Relaxed structures: P63/mmc Tc(0001) on P4/mmm NbIr(101)

2 cells of Tc(0001) on 1 of NbIr(101), with [11-20] along [010]; the film is strained by +4.4% and +1.3% in the plane and −1.7% along its normal. The learned potential PET-MAD placed the film on the substrate, for up to three pairs of terminations. DFT then relaxed up to 6 Å on each side of the interface, with the rest of the substrate held and the rest of the film rigid, and the same atoms of each slab alone.

The interface (6 Ir, 6 Nb and 12 Tc atoms), relaxed in r2SCAN+rVV10:
24
Lattice="2.8529 0 0 0 4.7974 0 0 0 38.4" pbc="T T F"
Nb 0.001 0.374 6.998
Ir 1.431 2.772 7.19
Ir 1.426 0.454 9.219
Nb 2.852 2.817 9.442
Ir 1.426 2.107 11.663
Nb 0 4.505 11.663
Nb 0 1.404 13.957
Ir 1.426 3.803 13.957
Nb 2.852 3.095 16.244
Ir 1.426 0.699 16.265
Nb 0.002 0.074 18.555
Ir 1.426 2.441 18.579
Tc 2.852 3.162 20.739
Tc 1.424 0.752 20.856
Tc 1.424 2.392 22.903
Tc 2.85 4.792 22.866
Tc 1.425 0.786 25.09
Tc 2.851 3.178 25.055
Tc 2.85 0.021 27.158
Tc 1.424 2.42 27.158
Tc 1.431 0.785 29.325
Tc 0.004 3.184 29.325
Tc 0.004 0.039 31.36
Tc 1.431 2.438 31.36

The slab of P4/mmm NbIr(101) alone (6 Ir and 6 Nb atoms), relaxed in r2SCAN+rVV10:
12
Lattice="2.8529 0 0 0 4.7974 0 0 0 25.6" pbc="T T F"
Nb 0.001 0.374 6.995
Ir 1.431 2.772 7.187
Ir 1.426 0.454 9.215
Nb 2.852 2.817 9.439
Ir 1.426 2.107 11.66
Nb 0 4.505 11.66
Nb 0 1.404 13.954
Ir 1.426 3.803 13.954
Nb 0 3.074 16.177
Ir 1.427 0.656 16.368
Ir 1.427 3.191 18.397
Nb 0 0.776 18.637

The strained slab of P63/mmc Tc(0001) alone (12 Tc atoms), relaxed in r2SCAN+rVV10:
12
Lattice="2.8529 0 0 0 4.7974 0 0 0 24" pbc="T T F"
Tc 1.42 0.865 6.736
Tc 2.846 3.264 6.736
Tc 2.846 0.084 8.723
Tc 1.42 2.483 8.723
Tc 1.419 0.815 10.989
Tc 2.845 3.214 10.989
Tc 2.844 0.075 13.057
Tc 1.418 2.474 13.057
Tc 1.425 0.839 15.223
Tc 2.851 3.238 15.223
Tc 2.851 0.093 17.259
Tc 1.425 2.492 17.259
